Relaxed point defects in NaLiAl3SbTe4 (P1)

Each is one defect in a periodic cell, named by the atoms that it adds and removes. Nearby atoms may have rearranged, and its site needn't be the most stable one. Unless it was free, the lattice is the bulk crystal's, which may come from another functional.

One interstitial Sb atom (Al15Li5Na5Sb6Te20, charge -1), loosely relaxed in r2SCAN+rVV10:
51
Lattice="3.7353 -8.7198 -6.5921 4.0953 -8.8576 6.9572 -10.4559 -5.8618 -0.2072" pbc="T T T"
Sb 0.312 -9.656 -5.757
Al -2.725 -12.894 -5.151
Te -5.257 -13.298 -4.578
Al -6.784 -11.207 -4.051
Al 1.081 -11.186 -3.701
Sb -4.128 -17.478 -3.262
Sb 1.152 -5.881 -3.287
Sb -1.482 -11.752 -3.143
Li -2.788 -9.33 -2.862
Li -5.433 -15.184 -2.649
Li 2.442 -15.168 -2.526
Te -5.325 -10.053 -2.167
Te -0.231 -15.657 -1.982
Te 2.422 -9.846 -1.892
Al -6.639 -7.915 -1.496
Al -4.105 -19.365 -1.404
Al 1.086 -7.639 -1.335
Al -1.639 -13.579 -1.242
Te -9.06 -8.458 -0.756
Te -1.335 -8.479 -0.719
Te 1.094 -20.288 -0.378
Te -4.023 -14.313 -0.448
Te 3.941 -14.241 -0.449
Te 6.525 -17.301 -0.011
Na -2.598 -5.91 0.082
Na -0.044 -17.604 0.274
Na -5.556 -11.82 0.349
Na 2.534 -11.752 0.412
Te -5.483 -6.601 0.617
Te -2.914 -18.333 0.815
Te -0.379 -12.425 0.854
Te 2.057 -6.689 0.905
Al -1.18 -9.883 1.465
Al 1.432 -4.192 1.517
Al -3.913 -15.925 1.617
Al 4.048 -15.876 1.614
Te -3.72 -10.18 2.073
Te -1.133 -4.466 2.206
Te 1.436 -16.075 2.333
Te 4.033 -10.39 2.562
Al -5.339 -8.212 2.767
Al -0.121 -14.103 2.956
Sb -2.574 -14.861 3.607
Sb -0.057 -8.866 3.62
Li -3.589 -12.29 3.76
Te -6.321 -12.402 3.953
Al 2.568 -8.65 3.951
Li 3.963 -12.425 4.351
Te 1.225 -12.814 4.785
Al -0.248 -10.763 5.471
Na -4.666 -14.206 6.025

One interstitial Sb atom (Al15Li5Na5Sb6Te20, charge -3), loosely relaxed in r2SCAN+rVV10:
51
Lattice="3.7353 -8.7198 -6.5921 4.0953 -8.8576 6.9572 -10.4559 -5.8618 -0.2072" pbc="T T T"
Na -6.462 -14.477 -6.731
Te 1.161 -9.144 -5.692
Al -2.605 -12.394 -5.395
Te -5.073 -13.145 -4.519
Te 2.658 -13.056 -4.176
Al -6.647 -11.115 -4.003
Al 1.106 -10.93 -3.704
Li -2.575 -9.28 -3.181
Sb -3.972 -17.564 -3.118
Sb -1.32 -11.837 -3.086
Sb 1.272 -5.622 -3.077
Li -5.292 -15.155 -2.658
Li 2.428 -15.188 -2.451
Te -5.177 -9.82 -2.229
Te -0.156 -15.832 -1.788
Te 2.505 -9.689 -1.83
Al -6.559 -7.711 -1.475
Al -4.001 -19.581 -1.369
Na -0.438 -18.914 -1.399
Al 1.118 -7.542 -1.265
Al -1.397 -13.604 -1.138
Te -1.296 -8.357 -0.659
Te -8.94 -8.4 -0.628
Te -3.852 -14.355 -0.468
Te 4.088 -14.454 -0.377
Na -5.299 -11.791 -0.057
Na 2.395 -12.047 0.032
Na -2.501 -5.731 0.16
Te -2.737 -18.491 0.692
Te -5.428 -6.402 0.651
Sb 1.468 -18.681 0.932
Te 2.312 -6.53 0.92
Te -0.398 -12.345 1.067
Al -3.939 -16.185 1.466
Al -1.192 -9.839 1.534
Al 1.441 -4.062 1.687
Al 4.031 -15.696 1.968
Te -3.817 -10.143 2.001
Te 3.893 -10.471 2.128
Te 1.433 -15.643 2.498
Al -5.259 -8.045 2.732
Al 2.462 -8.378 2.903
Li -3.858 -12.735 3.131
Sb -2.506 -15.126 3.309
Al -0.074 -13.596 3.542
Sb -0.022 -8.813 3.663
Li 4.156 -12.058 4.335
Te -6.375 -12.958 4.352
Te -2 -12.426 5.108
Te 1.659 -12.321 5.207
Al -0.235 -10.479 5.859

One interstitial Sb atom (Al15Li5Na5Sb6Te20, charge +2, atomic moments summing to 0.5 μB), loosely relaxed in r2SCAN+rVV10:
51
Lattice="3.7353 -8.7198 -6.5921 4.0953 -8.8576 6.9572 -10.4559 -5.8618 -0.2072" pbc="T T T"
Te 0.977 -9.422 -6.047
Al -2.621 -13.135 -5.389
Te -5.193 -13.409 -4.765
Sb -3.365 -10.185 -4.272
Al -6.68 -11.29 -4.129
Al 1.199 -10.983 -3.902
Sb -1.322 -11.93 -3.391
Sb 1.234 -5.833 -3.292
Sb -3.948 -17.47 -3.233
Li -5.348 -15.19 -2.721
Li 2.647 -15.134 -2.577
Li -3.483 -7.676 -2.355
Te -0.075 -15.367 -2.235
Te -5.324 -10.172 -2.047
Te 2.481 -9.799 -1.98
Al -6.598 -7.833 -1.596
Al -3.892 -19.382 -1.404
Al 1.108 -7.667 -1.403
Al -1.566 -13.484 -1.231
Te -1.296 -8.599 -0.867
Te -8.965 -8.547 -0.866
Te -3.915 -14.294 -0.562
Te 4.179 -14.296 -0.515
Na 0.098 -17.558 -0.299
Na 2.698 -11.84 0.206
Na -2.249 -5.937 0.173
Te -5.238 -6.736 0.435
Na -5.25 -11.902 0.635
Te -0.255 -12.277 0.743
Te -2.678 -18.333 0.79
Te 2.266 -6.576 0.78
Al -3.744 -15.913 1.495
Al -1.155 -9.82 1.46
Al 4.19 -15.801 1.594
Al 1.543 -4.068 1.561
Te 1.542 -15.926 1.961
Te -1 -4.332 2.23
Te 4.161 -10.336 2.324
Te -3.582 -10.208 2.362
Al -5.194 -8.18 2.714
Al 0.001 -13.958 2.775
Al 2.639 -8.247 2.869
Sb -2.404 -14.833 3.493
Sb 0.145 -8.833 3.526
Li -3.646 -12.41 4.022
Li 4.034 -12.33 4.155
Te -6.318 -12.758 4.34
Te 1.424 -12.943 4.726
Al 0.15 -10.744 5.368
Te -2.231 -11.501 6.205
Na -6.26 -14.812 6.482

One interstitial Sb atom (Al15Li5Na5Sb6Te20, charge -2, atomic moments summing to 0.4 μB), relaxed in r2SCAN+rVV10:
51
Lattice="3.7353 -8.7198 -6.5921 4.0953 -8.8576 6.9572 -10.4559 -5.8618 -0.2072" pbc="T T T"
Te 1.244 -9.217 -5.784
Al -2.618 -12.296 -5.398
Te -5.045 -13.064 -4.522
Te 2.677 -13.1 -4.225
Al -6.682 -11.088 -3.996
Al 1.187 -10.958 -3.74
Sb -3.984 -17.539 -3.14
Sb -1.276 -11.768 -3.144
Sb 1.249 -5.692 -3.1
Li -2.574 -9.302 -2.966
Li -5.24 -15.11 -2.697
Li 2.446 -15.188 -2.448
Te -5.21 -9.782 -2.24
Te 2.572 -9.72 -1.862
Te -0.155 -15.793 -1.831
Na -0.678 -18.864 -1.48
Al -6.577 -7.707 -1.409
Al -4.076 -19.495 -1.336
Al 1.158 -7.598 -1.269
Al -1.389 -13.571 -1.204
Te -8.98 -8.442 -0.679
Te -1.238 -8.42 -0.607
Te -3.822 -14.318 -0.486
Te 4.022 -14.379 -0.352
Na -10.076 -5.738 -0.16
Na -5.274 -11.763 -0.085
Na 2.484 -11.887 0.223
Na -2.546 -5.863 0.223
Sb 1.461 -18.623 0.669
Te -2.764 -18.439 0.728
Te -5.479 -6.407 0.685
Te 2.347 -6.534 0.898
Te -0.354 -12.404 1.043
Al -3.834 -16.078 1.488
Al -1.182 -9.912 1.569
Al 1.457 -4.075 1.663
Al 4.105 -15.776 1.891
Te -3.81 -10.164 2.004
Te 4.019 -10.369 2.279
Te 1.516 -15.872 2.448
Al -5.26 -8.056 2.719
Al 2.465 -8.331 2.909
Li -4.003 -12.694 3.209
Sb -2.498 -15.005 3.438
Al -0.056 -13.808 3.41
Sb -0.008 -8.829 3.654
Li 4.065 -12.17 4.329
Te -6.476 -12.884 4.418
Te 1.525 -12.521 5.151
Te -2.271 -12.341 5.308
Al -0.113 -10.484 5.8

One interstitial Al atom (Al16Li5Na5Sb5Te20, charge +3), relaxed in r2SCAN+rVV10:
51
Lattice="3.7353 -8.7198 -6.5921 4.0953 -8.8576 6.9572 -10.4559 -5.8618 -0.2072" pbc="T T T"
Te 0.88 -9.315 -6.008
Al -2.79 -12.757 -5.33
Te -5.258 -13.181 -4.689
Al 0.007 -13.944 -4.095
Al -6.743 -11.096 -4.064
Al 1.165 -10.919 -3.933
Sb -1.339 -11.786 -3.258
Sb -4.142 -17.569 -3.211
Sb 1.219 -5.819 -3.187
Li -2.735 -9.217 -2.911
Li -5.298 -15.129 -2.84
Li 2.655 -15.046 -2.55
Te -5.23 -9.953 -2.223
Te -0.141 -15.619 -2.053
Te 2.59 -9.901 -2.043
Al -6.581 -7.815 -1.705
Al 1.201 -7.772 -1.421
Al -4.043 -19.405 -1.299
Al -1.552 -13.493 -1.155
Te -1.165 -8.685 -0.76
Te -8.914 -8.475 -0.737
Te -3.908 -14.356 -0.609
Na -2.361 -6.045 -0.571
Te 4.002 -14.21 -0.397
Na -5.226 -11.804 0.153
Na 0.067 -17.637 0.315
Na 2.622 -11.706 0.356
Te -5.35 -6.489 0.683
Te -2.821 -18.254 0.81
Te 2.371 -6.718 0.786
Te -0.264 -12.381 0.855
Al -1.163 -9.911 1.542
Al 1.713 -4.267 1.46
Al -3.779 -15.83 1.564
Al 4.069 -15.719 1.716
Te -1.267 -4.417 1.904
Te -3.716 -10.242 2.159
Te 1.52 -16.049 2.312
Te 4.155 -10.296 2.431
Al -5.367 -8.326 2.727
Al -0.023 -14.036 2.953
Al 2.602 -8.26 3
Sb 0.05 -8.731 3.545
Sb -2.517 -14.671 3.575
Li -3.841 -12.293 3.977
Li 4.094 -12.276 4.269
Te -6.44 -12.77 4.524
Te 1.404 -12.624 4.63
Al 0.01 -10.586 5.422
Te -2.36 -11.426 6.111
Na -6.303 -14.793 6.683

Te in place of one Na atom (Al15Li5Na4Sb5Te21, charge +1), relaxed in r2SCAN+rVV10:
50
Lattice="3.7353 -8.7198 -6.5921 4.0953 -8.8576 6.9572 -10.4559 -5.8618 -0.2072" pbc="T T T"
Te 0.952 -9.387 -6
Al -2.508 -12.845 -5.309
Te -5.117 -13.111 -4.585
Al -6.87 -11.057 -4.073
Al 1.112 -11.039 -3.901
Sb -4.022 -17.568 -3.262
Sb -1.379 -11.696 -3.249
Sb 1.13 -5.848 -3.207
Li -5.347 -15.233 -2.797
Li -2.697 -9.339 -2.804
Li 2.518 -15.137 -2.591
Te -5.328 -9.909 -2.295
Te -0.105 -15.692 -2.059
Te 2.511 -9.823 -2.035
Al -6.615 -7.722 -1.603
Al -1.431 -13.552 -1.365
Al -4.212 -19.308 -1.281
Al 1.147 -7.719 -1.334
Te -9.009 -8.581 -0.855
Te -3.849 -14.312 -0.69
Te -1.24 -8.501 -0.633
Te 3.904 -14.293 -0.379
Na -5.201 -11.771 0.049
Na -2.582 -5.938 0.006
Na 0.029 -17.646 0.197
Na 2.625 -11.688 0.297
Te -5.471 -6.633 0.591
Te -2.879 -18.259 0.783
Te -0.24 -12.436 0.793
Te 2.372 -6.601 0.812
Al -3.777 -15.77 1.478
Al -1.152 -9.979 1.517
Al 1.41 -4.177 1.595
Al 4.012 -15.88 1.711
Te -3.697 -10.319 2.138
Te -1.139 -4.429 2.127
Te 1.474 -16.182 2.33
Te 4.153 -10.245 2.398
Al -5.226 -8.273 2.733
Al -0.009 -14.091 2.905
Al 2.523 -8.261 2.929
Sb -2.517 -14.695 3.508
Sb 0.032 -8.826 3.572
Li -3.766 -12.321 3.994
Li 3.941 -12.303 4.15
Te -6.481 -12.569 4.38
Te 1.363 -12.809 4.74
Al 0.051 -10.665 5.477
Te -2.346 -11.479 6.142
Te -5.483 -14.502 6.489

Te in place of one Na atom (Al15Li5Na4Sb5Te21, charge +3), relaxed in r2SCAN+rVV10:
50
Lattice="3.7353 -8.7198 -6.5921 4.0953 -8.8576 6.9572 -10.4559 -5.8618 -0.2072" pbc="T T T"
Te -6.666 -14.552 -6.657
Te 0.737 -9.406 -5.95
Al -2.419 -12.881 -5.363
Te -5.078 -13.08 -4.645
Al -6.824 -11.022 -4.065
Al 1.102 -11.112 -3.827
Sb -3.884 -17.807 -3.261
Sb -1.435 -11.682 -3.242
Sb 1.197 -5.829 -3.136
Li -5.223 -15.33 -2.872
Li -2.765 -9.321 -2.755
Li 2.555 -15.123 -2.609
Te -5.414 -9.86 -2.211
Te -0.052 -15.662 -2.12
Te 2.594 -9.792 -2.136
Al -6.636 -7.623 -1.634
Al -1.406 -13.564 -1.372
Al 1.203 -7.742 -1.3
Al -4.209 -19.311 -1.122
Te -9.1 -8.466 -0.917
Te -3.813 -14.372 -0.761
Te -1.177 -8.554 -0.662
Te 3.884 -14.273 -0.353
Na -5.119 -11.831 0.01
Na -2.565 -6.018 -0.011
Na 0.062 -17.596 0.12
Na 2.639 -11.619 0.216
Te -5.472 -6.668 0.585
Te -2.834 -18.197 0.835
Te -0.192 -12.458 0.767
Te 2.423 -6.537 0.798
Al -3.77 -15.704 1.477
Al -1.117 -10.022 1.488
Al 1.384 -4.159 1.551
Al 3.941 -15.725 1.807
Te -3.665 -10.364 2.111
Te -1.148 -4.445 2.088
Te 4.152 -10.176 2.33
Te 1.437 -16.204 2.353
Al -5.141 -8.302 2.72
Al -0.003 -14.077 2.895
Al 2.533 -8.222 2.905
Sb -2.528 -14.603 3.503
Sb 0.049 -8.803 3.525
Li 3.94 -12.269 4.007
Li -3.747 -12.243 4.059
Te -6.493 -12.672 4.614
Te 1.429 -12.86 4.729
Al 0.098 -10.718 5.313
Te -2.262 -11.429 6.16

Te in place of one Na atom (Al15Li5Na4Sb5Te21, charge -1), loosely relaxed in r2SCAN+rVV10:
50
Lattice="3.7353 -8.7198 -6.5921 4.0953 -8.8576 6.9572 -10.4559 -5.8618 -0.2072" pbc="T T T"
Te -6.182 -13.05 -5.862
Al -2.209 -13.065 -5.289
Al -7.149 -11.119 -4.355
Al 1.316 -10.979 -3.978
Te -4.37 -13.309 -3.881
Sb -3.972 -17.656 -3.381
Sb -1.104 -11.737 -3.293
Sb 0.874 -5.752 -3.225
Li -2.794 -9.549 -2.895
Li 2.432 -15.208 -2.648
Li -5.1 -15.422 -2.488
Te -5.557 -9.908 -2.54
Te 2.659 -9.635 -2.177
Te -0.142 -15.84 -1.987
Al -6.734 -7.752 -1.614
Al -4.175 -19.464 -1.488
Al -1.303 -13.572 -1.361
Al 1.097 -7.68 -1.431
Te -1.241 -8.659 -0.715
Te -9.155 -8.123 -0.741
Te 3.888 -14.366 -0.497
Te -3.737 -14.133 -0.493
Na -5.315 -11.627 -0.126
Na -2.306 -5.951 -0.088
Na 2.694 -11.687 0.003
Na -0.202 -17.846 0.343
Te -5.179 -6.806 0.465
Te -3.161 -18.134 0.659
Te 2.294 -6.555 0.706
Te 5.127 -18.237 0.837
Te -0.108 -12.482 0.796
Al 1.443 -4.041 1.362
Al -1.191 -10.086 1.487
Al 3.972 -15.9 1.649
Al -3.862 -15.702 1.557
Te -3.727 -10.477 2.133
Te -1.037 -4.429 2.13
Te 4.02 -10.225 2.228
Te 1.421 -16.265 2.283
Al -5.183 -8.348 2.673
Al 2.429 -8.222 2.85
Al -0.016 -14.15 2.913
Sb -0.047 -8.884 3.511
Sb -2.539 -14.664 3.573
Li -3.923 -12.364 4.14
Li 3.971 -12.089 4.268
Te -6.61 -12.921 4.488
Te 1.358 -12.803 4.713
Al -0.013 -10.699 5.466
Te -2.35 -11.566 6.266

Te in place of one Na atom (Al15Li5Na4Sb5Te21, charge -3), relaxed in r2SCAN+rVV10:
50
Lattice="3.7353 -8.7198 -6.5921 4.0953 -8.8576 6.9572 -10.4559 -5.8618 -0.2072" pbc="T T T"
Te 0.127 -9.569 -5.676
Al -2.701 -12.849 -5.183
Te -5.147 -13.211 -4.372
Al -6.656 -11.088 -4
Al 1.091 -11.189 -3.763
Sb 1.239 -5.869 -3.541
Sb -4.01 -17.589 -3.219
Sb -1.441 -11.77 -3.135
Li -2.738 -9.252 -3.008
Li -5.319 -15.263 -2.641
Li 2.532 -15.204 -2.626
Te -5.328 -9.755 -2.152
Te -0.128 -15.717 -1.962
Te 2.452 -9.822 -1.994
Al -3.766 -19.779 -1.559
Al 1.047 -7.612 -1.595
Al -6.754 -7.663 -1.455
Al -1.525 -13.611 -1.237
Te -1.294 -8.519 -0.789
Te -9.172 -8.22 -0.685
Te 4.139 -14.281 -0.63
Te -3.085 -22.354 -0.404
Te 1.169 -20.213 -0.399
Te -3.92 -14.348 -0.443
Na -2.527 -5.948 0.021
Na -5.433 -11.741 0.103
Na 2.688 -11.827 0.311
Na 0.133 -17.511 0.47
Te 2.05 -6.587 0.553
Te -5.425 -6.532 0.634
Te -2.763 -18.351 0.758
Te -0.255 -12.426 0.856
Al 5.169 -15.974 1.093
Al -0.992 -9.862 1.449
Al 1.505 -4.122 1.425
Al -3.782 -15.977 1.627
Te -3.53 -10.162 2.083
Te -1.087 -4.446 2.134
Te 1.633 -15.879 2.374
Te 4.143 -10.491 2.555
Al -5.248 -8.228 2.738
Al -0.091 -14.143 2.998
Te -6.272 -12.261 3.003
Sb -2.616 -14.69 3.605
Sb 0.212 -8.822 3.581
Li -3.796 -12.28 3.947
Al 2.892 -8.53 3.889
Li 4.057 -12.476 4.393
Te 1.266 -12.769 4.819
Al -0.143 -10.682 5.471

Te in place of one Na atom (Al15Li5Na4Sb5Te21, charge +2, atomic moments summing to 0.5 μB), relaxed in r2SCAN+rVV10:
50
Lattice="3.7353 -8.7198 -6.5921 4.0953 -8.8576 6.9572 -10.4559 -5.8618 -0.2072" pbc="T T T"
Te 1.06 -9.345 -6
Al -2.504 -12.876 -5.319
Te -5.175 -13.166 -4.696
Al -6.887 -11.069 -4.083
Al 1.095 -11.022 -3.909
Sb -3.958 -17.702 -3.258
Sb -1.407 -11.696 -3.254
Sb 1.132 -5.87 -3.186
Li -5.357 -15.284 -2.856
Li -2.711 -9.334 -2.778
Li 2.518 -15.128 -2.591
Te -5.335 -9.981 -2.283
Te -0.094 -15.696 -2.055
Te 2.513 -9.844 -2.03
Al -6.609 -7.783 -1.635
Al -1.421 -13.555 -1.371
Al 1.149 -7.738 -1.315
Al -4.295 -19.264 -1.143
Te -9.055 -8.576 -0.9
Te -3.85 -14.351 -0.756
Te -1.232 -8.52 -0.622
Te 3.832 -14.269 -0.33
Na -2.59 -5.969 0.021
Na -5.192 -11.83 0.079
Na 0.04 -17.657 0.19
Na 2.603 -11.638 0.356
Te -5.494 -6.679 0.579
Te -2.885 -18.213 0.826
Te -0.254 -12.45 0.804
Te 2.354 -6.557 0.796
Al -3.8 -15.717 1.475
Al -1.14 -9.991 1.527
Al 1.345 -4.162 1.574
Al 3.994 -15.888 1.732
Te -3.684 -10.348 2.147
Te -1.178 -4.43 2.133
Te 1.459 -16.202 2.348
Te 4.147 -10.157 2.439
Al -5.179 -8.278 2.731
Al 0.019 -14.081 2.923
Al 2.488 -8.19 2.927
Sb -2.501 -14.702 3.518
Sb 0.024 -8.817 3.59
Li -3.746 -12.301 4.049
Li 3.933 -12.299 4.079
Te -6.533 -12.419 4.37
Te 1.396 -12.822 4.76
Al 0.126 -10.651 5.494
Te -2.275 -11.468 6.158
Te -5.32 -14.433 6.28

Te in place of one Na atom (Al15Li5Na4Sb5Te21, charge -2, atomic moments summing to 0.6 μB), relaxed in r2SCAN+rVV10:
50
Lattice="3.7353 -8.7198 -6.5921 4.0953 -8.8576 6.9572 -10.4559 -5.8618 -0.2072" pbc="T T T"
Te 0.101 -9.52 -5.626
Al -2.672 -12.858 -5.202
Te -5.164 -13.203 -4.533
Al -6.593 -11.085 -3.992
Al 1.113 -11.197 -3.784
Sb 1.349 -5.974 -3.506
Sb -4.068 -17.365 -3.439
Sb -1.424 -11.766 -3.154
Li -2.595 -9.186 -3.033
Li -5.403 -15.119 -2.687
Li 2.533 -15.121 -2.567
Te -5.179 -9.77 -2.212
Te -0.132 -15.712 -1.956
Te 2.483 -9.939 -1.93
Al -4.044 -19.15 -1.5
Al -6.684 -7.736 -1.515
Al 1.221 -7.663 -1.461
Al -1.526 -13.597 -1.265
Te -9.058 -8.577 -0.929
Te -1.206 -8.459 -0.752
Te -3.929 -14.322 -0.508
Te 4.175 -14.331 -0.483
Te 1.196 -20.194 -0.379
Na -2.525 -5.893 -0.086
Na -5.391 -11.727 0.139
Na 2.582 -11.955 0.403
Na 0.149 -17.503 0.486
Te -5.406 -6.532 0.571
Te -2.785 -18.253 0.771
Te 2.219 -6.709 0.774
Te -0.346 -12.41 0.865
Al 5.429 -16.06 1.08
Al -1.089 -9.873 1.448
Al 1.507 -4.221 1.378
Al -3.81 -15.868 1.608
Te -3.638 -10.191 2.091
Te -1.076 -4.473 2.098
Te 1.62 -15.801 2.356
Te 4.085 -10.353 2.421
Al -5.225 -8.167 2.705
Al -0.138 -14.113 3.002
Sb -2.658 -14.672 3.637
Sb 0.047 -8.807 3.608
Te -6.456 -12.203 3.695
Al 2.686 -8.644 3.89
Li -3.789 -12.242 3.988
Li 4.016 -12.528 4.087
Te 1.28 -12.698 4.754
Al -0.141 -10.661 5.511
Te 3.68 -8.477 6.353

Te in place of one Na atom (Al15Li5Na4Sb5Te21, charge -4, atomic moments summing to 0.4 μB), loosely relaxed in r2SCAN+rVV10:
50
Lattice="3.7353 -8.7198 -6.5921 4.0953 -8.8576 6.9572 -10.4559 -5.8618 -0.2072" pbc="T T T"
Te 0.025 -9.492 -5.601
Al -2.724 -12.827 -5.16
Te -5.175 -13.169 -4.368
Al -6.654 -11 -4.007
Al 1.093 -11.175 -3.795
Sb 1.266 -5.909 -3.589
Sb -4.005 -17.599 -3.272
Sb -1.424 -11.797 -3.116
Li -2.674 -9.256 -3.065
Li -5.293 -15.268 -2.64
Li 2.531 -15.164 -2.635
Te -5.248 -9.732 -2.161
Te -0.123 -15.743 -1.957
Te 2.451 -9.858 -1.979
Al -3.575 -19.798 -1.612
Al 1.037 -7.636 -1.63
Al -6.674 -7.637 -1.474
Al -1.523 -13.637 -1.215
Te -1.309 -8.534 -0.799
Te -9.067 -8.346 -0.807
Te 4.263 -14.324 -0.717
Te -3.903 -14.36 -0.395
Te 1.14 -20.112 -0.314
Te 7.419 -16.851 -0.202
Na -2.516 -5.94 -0.038
Na -5.478 -11.773 0.057
Na 2.749 -11.956 0.285
Te 2 -6.62 0.531
Na 0.002 -17.438 0.572
Te -5.407 -6.492 0.641
Te -2.866 -18.24 0.831
Te -0.242 -12.413 0.858
Al 5.298 -15.996 1.007
Al 1.54 -4.138 1.39
Al -1.034 -9.876 1.454
Al -3.777 -15.913 1.783
Te -3.576 -10.189 2.077
Te -1.082 -4.422 2.075
Te 1.588 -15.797 2.411
Te 4.107 -10.514 2.522
Al -5.258 -8.223 2.719
Te -6.28 -12.424 2.92
Al -0.133 -14.066 3.051
Sb 0.161 -8.805 3.569
Sb -2.643 -14.533 3.727
Al 2.852 -8.622 3.912
Li -3.934 -12.182 4.102
Li 4.049 -12.52 4.309
Te 1.255 -12.679 4.85
Al -0.175 -10.605 5.523

Te in place of one Li atom (Al15Li4Na5Sb5Te21, charge +1), relaxed in r2SCAN+rVV10:
50
Lattice="3.7353 -8.7198 -6.5921 4.0953 -8.8576 6.9572 -10.4559 -5.8618 -0.2072" pbc="T T T"
Te 1.021 -9.491 -6.026
Al -2.739 -12.882 -5.359
Te -5.268 -13.262 -4.748
Al -6.813 -11.237 -4.084
Al 1.152 -10.994 -3.829
Te -3.373 -9.498 -3.639
Sb -1.492 -11.677 -3.307
Sb 1.133 -5.928 -3.25
Sb -4.033 -17.457 -3.234
Li -5.351 -15.104 -2.74
Li 2.514 -15.121 -2.456
Te -0.283 -15.178 -2.224
Te -5.577 -10.3 -1.894
Te 2.518 -9.865 -1.927
Al -6.633 -7.859 -1.531
Al -3.845 -19.348 -1.405
Al 1.12 -7.742 -1.308
Al -1.71 -13.29 -1.145
Te -9.055 -8.529 -0.828
Te -1.234 -8.631 -0.678
Na -0.005 -17.622 -0.496
Te 4.257 -14.301 -0.511
Te -4.062 -14.146 -0.492
Na -2.437 -6.02 0.009
Na 2.606 -11.942 0.278
Te -5.406 -6.556 0.484
Te -2.708 -18.292 0.811
Te 2.248 -6.553 0.837
Te -0.346 -12.313 0.91
Na -5.307 -11.792 0.947
Al -3.809 -15.885 1.473
Te 1.552 -15.948 1.534
Al 4.197 -15.872 1.567
Al -1.087 -9.778 1.618
Al 1.395 -4.072 1.588
Te -1.168 -4.424 2.19
Te 4.102 -10.331 2.327
Te -3.577 -9.996 2.501
Al -5.316 -8.031 2.69
Al 0.026 -14.182 2.824
Al 2.624 -8.221 2.925
Sb -2.425 -14.932 3.492
Sb 0.158 -8.785 3.688
Li -3.531 -12.43 3.921
Li 4.049 -12.357 4.155
Te -6.24 -12.708 4.302
Te 1.442 -12.959 4.663
Al 0.133 -10.803 5.398
Te -2.279 -11.482 6.111
Na -6.234 -14.732 6.48

Te in place of one Li atom (Al15Li4Na5Sb5Te21, charge +3), relaxed in r2SCAN+rVV10:
50
Lattice="3.7353 -8.7198 -6.5921 4.0953 -8.8576 6.9572 -10.4559 -5.8618 -0.2072" pbc="T T T"
Te 1.041 -9.519 -6.012
Al -2.606 -13.042 -5.353
Te -5.147 -13.102 -4.662
Te -3.415 -9.867 -4.357
Al -6.839 -11.103 -4.083
Al 1.297 -11.106 -3.874
Sb -1.252 -12.028 -3.265
Sb -4.075 -17.499 -3.212
Sb 1.151 -5.927 -3.187
Li -5.264 -15.084 -2.795
Li 2.568 -15.087 -2.488
Te -0.276 -14.981 -2.423
Te -5.36 -9.949 -2.123
Te 2.623 -9.862 -2.032
Al -6.685 -7.69 -1.587
Al -4.042 -19.351 -1.306
Al 1.156 -7.819 -1.318
Al -1.754 -13.364 -0.97
Te -1.238 -8.813 -0.859
Te -8.994 -8.579 -0.843
Na -0.088 -17.52 -0.692
Te -4.125 -14.163 -0.488
Te 1.527 -20.096 -0.293
Te 4.032 -14.304 -0.346
Na -10.248 -5.939 -0.251
Na -2.314 -6.162 -0.05
Na 2.63 -11.751 0.271
Te -5.327 -6.63 0.45
Na -5.218 -11.587 0.641
Te -2.802 -18.194 0.807
Te 2.36 -6.616 0.802
Te -0.266 -12.373 0.945
Al -3.921 -15.818 1.545
Al -1.111 -9.809 1.549
Al 1.498 -4.154 1.55
Al 4.235 -15.951 1.658
Te 1.457 -16.111 1.828
Te -1.058 -4.514 2.092
Te 4.045 -10.325 2.452
Te -3.583 -10.015 2.551
Al -5.364 -8.09 2.674
Al -0.141 -14.127 2.967
Al 2.622 -8.184 2.975
Sb -2.626 -14.688 3.543
Sb 0.121 -8.756 3.616
Li -3.805 -12.251 4.143
Li 3.987 -12.384 4.21
Te -6.428 -12.735 4.553
Te 1.375 -12.973 4.738
Al 0.186 -10.726 5.37

Te in place of one Li atom (Al15Li4Na5Sb5Te21, charge -1), loosely relaxed in r2SCAN+rVV10:
50
Lattice="3.7353 -8.7198 -6.5921 4.0953 -8.8576 6.9572 -10.4559 -5.8618 -0.2072" pbc="T T T"
Te 0.701 -9.38 -5.793
Al -2.904 -12.501 -5.19
Te -5.453 -13.079 -4.767
Al -6.887 -10.975 -4.06
Al 1.49 -11.134 -3.867
Sb -0.598 -12.662 -3.442
Sb -4.018 -17.548 -3.31
Te -2.595 -10.734 -3.271
Sb 1.135 -5.758 -3.132
Li -5.161 -15.092 -2.933
Li 2.449 -15.171 -2.548
Te -5.547 -9.447 -2.433
Te 2.725 -9.755 -2.037
Te -0.022 -16.14 -1.779
Al -6.895 -7.445 -1.504
Al -4.155 -19.366 -1.392
Al 1.273 -7.664 -1.31
Al -1.184 -13.869 -1.17
Te -9.219 -8.35 -0.773
Te -3.713 -14.35 -0.709
Te -1.098 -8.509 -0.706
Na -4.74 -11.59 -0.615
Te 3.923 -14.307 -0.394
Na -2.671 -6.035 -0.015
Na 2.631 -11.697 0.233
Na 7.596 -17.572 0.364
Te -2.956 -18.235 0.738
Te 2.728 -6.541 0.688
Te -5.648 -6.419 0.66
Na 0.034 -17.82 0.935
Te -0.222 -12.374 0.867
Al 1.629 -4.165 1.416
Al -3.781 -15.761 1.506
Al -1.143 -9.867 1.494
Al 3.938 -15.705 1.833
Te -3.75 -10.223 1.881
Te -0.881 -4.58 2.037
Te 4.128 -10.244 2.349
Te 1.468 -15.959 2.644
Al -5.233 -8.21 2.725
Al 2.623 -8.148 2.866
Al -0.08 -13.926 3.04
Sb -2.654 -14.48 3.523
Sb 0.11 -8.751 3.531
Li -3.927 -12.09 3.845
Li 3.927 -12.24 4.234
Te -6.49 -12.751 4.533
Te 1.323 -12.675 4.888
Al -0.022 -10.543 5.498
Te -2.445 -11.367 6.048
